Relaxed point defects in Ca2Bi2O5 (P-1)

Each is one defect in a periodic cell, named by the atoms that it adds and removes. Nearby atoms may have rearranged, and its site needn't be the most stable one. Unless it was free, the lattice is the bulk crystal's, which may come from another functional.

One interstitial Be atom (BeBi12Ca12O30, charge +2), loosely relaxed in r2SCAN:
55
Lattice="10.1114 0.036 0.0249 -0.625 10.1455 0.0053 -4.7661 -3.4597 8.722" pbc="T T T"
Bi 2.657 5.621 0.101
O 6.086 9.29 0.052
Ca 8.358 0.87 0.208
O 7.641 6.631 0.365
O 3.164 8.181 0.642
O 8.823 3.922 0.711
Ca 5.193 0.887 1.146
O 0.243 0.863 1.279
Ca -0.424 6.173 1.376
Ca 2.011 2.274 1.611
Bi 6.171 7.857 1.558
O 0.585 8.189 1.924
O 2.07 5.238 2.091
O 6.993 1.629 2.454
O 4.367 2.706 2.486
O 7.757 8.9 2.501
Bi 2.749 8.348 2.693
O 5.471 -0.797 2.869
Bi 0.311 -0.35 2.945
O 2.624 0.188 2.922
Ca -1.469 3.215 2.957
Bi 4.447 4.758 3.074
Be 5.881 2.49 3.303
O -0.843 5.358 3.54
O 6.404 3.999 3.615
O 0.974 2.58 3.812
Bi 7.036 0.148 4.074
Ca 1.276 4.96 4.294
Ca 3.314 1.789 4.53
Bi -2.288 6.452 4.624
O 5.554 1.622 4.714
O 3.573 4.183 4.883
O -1.774 2.225 5.111
Bi 0.205 2.041 5.725
O 2.094 6.581 5.783
Bi 4.412 7.122 5.832
O -0.809 7.43 5.836
Ca 6.48 3.418 5.886
O -3.269 -1.684 6.121
Bi 1.939 -1.608 6.07
O 0.607 3.968 6.372
O -2.676 5.339 6.387
O 3.006 1.367 6.746
O 4.061 -1.441 6.807
Bi -1.483 -1.116 7.112
Ca 2.756 4.479 7.152
Ca 5.216 0.468 7.367
Ca -0.591 5.591 7.39
O 4.39 6.024 7.582
O 1.528 -1.445 8.114
O -3.973 2.714 8.076
O -2.8 0.129 8.421
O -1.525 -2.521 8.636
Ca -3.686 5.856 8.553
Bi 2.222 1.085 8.658

One interstitial Be atom (BeBi12Ca12O30), loosely relaxed in r2SCAN:
55
Lattice="10.1114 0.036 0.0249 -0.625 10.1455 0.0053 -4.7661 -3.4597 8.722" pbc="T T T"
O 6.131 9.25 0.042
Ca 8.295 0.89 0.223
Bi 2.681 5.648 0.169
O 7.62 6.641 0.3
O 8.807 4.018 0.696
O 3.244 8.359 0.658
Ca 5.122 0.633 1.131
O 0.148 0.963 1.344
Ca -0.425 6.255 1.365
Bi 6.166 7.81 1.565
Ca 2.141 2.156 1.654
O 0.577 8.295 1.825
O 1.843 5.742 2.079
O 7.04 1.57 2.321
O 4.448 2.355 2.419
O 7.852 8.639 2.515
Be 5.922 2.611 2.711
Bi 2.677 8.293 2.678
O 5.502 -0.864 2.947
Bi 0.263 -0.338 2.937
Ca -1.369 3.193 2.876
O 2.554 0.148 3.024
Bi 4.639 5.11 3.175
O 6.441 3.904 3.383
O -0.843 5.373 3.531
O 0.983 2.647 3.736
Bi 7.021 0.189 4.14
Ca 1.345 4.982 4.214
Ca 3.511 1.787 4.481
Bi -2.293 6.508 4.589
O 3.597 4.118 4.811
O -1.728 2.251 5.017
O 5.586 1.298 5.214
Bi 0.27 2.067 5.648
Ca 6.49 3.377 5.748
O 2.093 6.635 5.726
Bi 4.399 7.275 5.822
O -0.813 7.494 5.866
O -3.189 -1.553 6.096
Bi 1.928 -1.554 6.099
O 0.654 3.995 6.309
O -2.614 5.29 6.321
O 2.888 1.438 6.693
O 3.971 -1.363 6.98
Ca 2.815 4.472 7.078
Bi -1.422 -1.068 7.185
Ca -0.541 5.607 7.311
Ca 5.263 0.502 7.39
O 4.42 6.044 7.508
O -3.938 2.82 8.022
O 1.395 -1.539 8.112
Ca -3.655 5.731 8.417
O -1.6 -2.571 8.594
O -2.785 0.152 8.578
Bi 2.192 1.135 8.639

One interstitial Be atom (BeBi12Ca12O30, charge +1, atomic moments summing to 0.7 μB), loosely relaxed in r2SCAN:
55
Lattice="10.1114 0.036 0.0249 -0.625 10.1455 0.0053 -4.7661 -3.4597 8.722" pbc="T T T"
Bi 2.693 5.654 0.137
O 6.13 9.276 0.076
Ca 8.271 0.92 0.213
O 7.636 6.639 0.322
O 3.27 8.283 0.641
O 8.841 4.001 0.653
Ca 5.083 0.721 1.148
Ca -0.397 6.233 1.366
O -0.06 1.145 1.583
Ca 2.032 2.162 1.626
Bi 6.172 7.834 1.571
O 0.574 8.312 1.801
O 1.933 5.618 2.09
O 6.983 1.604 2.323
O 4.441 2.604 2.43
O 7.861 8.619 2.567
Bi 2.703 8.359 2.658
Be 5.968 2.686 2.754
Ca -1.273 3.086 2.816
O 5.473 -0.837 2.912
O 2.603 0.212 2.921
Bi 0.24 -0.371 2.969
Bi 4.529 4.942 3.079
O 6.47 3.987 3.412
O -0.802 5.326 3.506
O 1.107 2.643 3.828
Bi 6.998 0.203 4.127
Ca 1.337 4.973 4.262
Ca 3.46 1.826 4.484
Bi -2.271 6.416 4.539
O 3.638 4.18 4.854
O -1.689 2.181 4.961
O 5.562 1.335 5.167
Bi 0.294 2.05 5.697
Ca 6.559 3.336 5.722
O 2.076 6.592 5.796
O -0.851 7.469 5.787
Bi 4.408 7.217 5.872
Bi 1.904 -1.6 6.088
O -3.309 -1.497 6.119
O -2.567 5.244 6.297
O 0.656 3.983 6.358
O 2.873 1.418 6.683
O 3.981 -1.391 6.891
Ca 2.812 4.505 7.131
Bi -1.488 -1.101 7.155
Ca 5.259 0.467 7.328
Ca -0.499 5.635 7.317
O 4.43 6.092 7.621
O -3.892 2.888 8.033
O 1.371 -1.554 8.087
Ca -3.597 5.578 8.368
O -2.787 0.167 8.53
O -1.65 -2.586 8.59
Bi 2.219 1.14 8.646
